Relaxed point defects in Dy2Zr2N3 (C2/m)

Each is one defect in a periodic cell, named by the atoms that it adds and removes. Nearby atoms may have rearranged, and its site needn't be the most stable one. Unless it was free, the lattice is the bulk crystal's, which may come from another functional.

One interstitial H atom (Dy4HN6Zr4), relaxed in r2SCAN with the lattice free:
15
Lattice="-5.7655 -1.6994 0.0252 -4.2369 -5.0916 -5.5114 4.2338 -1.6956 5.5123" pbc="T T T"
Zr -3.095 -5.081 -3.707
Zr -6.798 -5.117 -2.018
N -2.438 -5.09 -1.527
Dy -4.11 -6.792 -0.92
Dy -4.106 -3.398 -0.904
N -5.71 -5.09 -0.099
Dy -1.537 -5.09 0.71
Dy -1.556 -1.704 0.697
N -3.221 -6.792 1.314
N -3.207 -3.401 1.302
Zr 1.151 -3.405 1.817
H 0.01 -5.09 2.318
Zr -2.585 -3.38 3.485
N 1.808 -3.399 3.985
N -1.485 -3.402 5.409

One Zr vacancy (Dy18N27Zr17, net moment 0.8 μB), relaxed in r2SCAN:
62
Lattice="0 -10.1817 0 -7.2043 5.0908 5.5446 -9.9525 0 -5.5712" pbc="T T T"
N -9.942 -6.818 -5.551
N -9.942 -3.364 -5.551
N -7.43 -8.302 -4.102
N -7.487 -5.091 -4.113
N -7.43 -1.88 -4.102
Zr -8.822 -6.771 -3.634
Zr -8.822 -3.41 -3.634
Zr -6.839 -8.542 -1.983
Zr -12.514 -6.797 -1.971
Zr -12.514 -3.384 -1.971
Zr -6.839 -1.64 -1.983
Zr -12.553 0 -1.971
Zr -6.789 -5.091 -1.923
N -8.169 -6.809 -1.476
N -8.169 -3.373 -1.476
N -13.922 -5.091 -1.413
N -13.911 -1.706 -1.45
N -13.911 1.706 -1.45
N -8.098 0 -1.332
Dy -4.138 -6.795 -0.791
Dy -9.871 -5.091 -0.811
Dy -4.138 -3.387 -0.791
Dy -9.831 -1.669 -0.797
Dy -15.584 0 -0.833
Dy -4.15 0 -0.797
Dy -9.831 1.669 -0.797
Dy -15.572 -3.425 -0.741
Dy -15.572 3.425 -0.741
N -11.413 0 -0.05
N -5.716 -5.091 0.003
N -11.443 -3.399 -0.011
N -5.714 -1.698 -0.002
N -5.714 1.698 -0.002
N -11.443 3.399 -0.011
Dy -1.549 -8.52 0.786
Dy -7.309 -6.787 0.778
Dy -13.084 -5.091 0.806
Dy -1.582 -5.091 0.801
Dy -7.309 -3.394 0.778
Dy -12.975 -1.676 0.763
Dy -1.549 -1.661 0.786
Dy -7.287 0 0.84
Dy -12.975 1.676 0.763
N -3.251 -6.798 1.438
N -9.006 -5.091 1.373
N -3.251 -3.383 1.438
N -8.98 -1.702 1.421
N -3.247 0 1.436
N -8.98 1.702 1.421
Zr -10.367 -3.391 1.929
Zr -10.367 3.391 1.929
Zr -4.627 -5.091 1.962
Zr -4.638 -1.711 1.953
Zr -10.355 0 1.96
Zr -4.638 1.711 1.953
Zr -8.305 -5.091 3.567
Zr -8.292 -1.685 3.59
Zr -8.292 1.685 3.59
N -9.664 -3.396 4.113
N -9.667 0 4.123
N -9.664 3.396 4.113
N -7.284 -5.091 5.354

One N vacancy (Dy18N26Zr18), relaxed in r2SCAN:
62
Lattice="0 -10.1817 0 -7.2043 5.0908 5.5446 -9.9525 0 -5.5712" pbc="T T T"
N -9.93 0 -5.551
N -7.496 -8.475 -4.13
N -7.505 -5.091 -4.14
N -7.496 -1.707 -4.13
Zr -8.845 0 -3.663
Zr -8.876 -6.792 -3.594
Zr -8.876 -3.389 -3.594
Zr -6.726 -8.415 -1.995
Zr -12.523 -6.785 -1.984
Zr -6.804 -5.091 -1.964
Zr -12.523 -3.397 -1.984
Zr -6.726 -1.767 -1.995
Zr -12.5 0 -1.982
N -13.898 -5.091 -1.457
N -13.901 -1.694 -1.462
N -13.901 1.694 -1.462
N -8.197 -6.769 -1.442
N -8.197 -3.413 -1.442
Dy -4.127 -6.784 -0.793
Dy -9.851 -5.091 -0.795
Dy -15.572 -3.39 -0.819
Dy -4.127 -3.398 -0.793
Dy -9.908 -1.752 -0.791
Dy -15.57 0 -0.811
Dy -4.143 0 -0.791
Dy -9.908 1.752 -0.791
Dy -15.572 3.39 -0.819
N -5.721 -8.477 -0.029
N -5.717 -5.091 -0.01
N -11.439 -3.391 -0.016
N -5.721 -1.705 -0.029
N -11.424 0 -0.028
N -11.439 3.391 -0.016
Dy -1.591 -8.481 0.784
Dy -7.314 -6.793 0.777
Dy -13.019 -5.091 0.77
Dy -1.584 -5.091 0.784
Dy -7.314 -3.389 0.777
Dy -13.035 -1.691 0.767
Dy -1.591 -1.701 0.784
Dy -7.26 0 0.824
Dy -13.035 1.691 0.767
N -3.259 -6.78 1.433
N -8.981 -5.091 1.43
N -3.259 -3.401 1.433
N -8.983 -1.695 1.415
N -3.26 0 1.429
N -8.983 1.695 1.415
Zr -4.645 -5.091 1.947
Zr -10.341 0 1.935
Zr -10.367 -3.4 1.961
Zr -4.638 -1.694 1.951
Zr -4.638 1.694 1.951
Zr -10.367 3.4 1.961
Zr -8.284 -5.091 3.582
Zr -8.279 -1.698 3.582
Zr -8.279 1.698 3.582
N -9.66 -3.393 4.112
N -9.661 0 4.105
N -9.66 3.393 4.112
N -7.205 -1.695 5.543
N -7.205 1.695 5.543
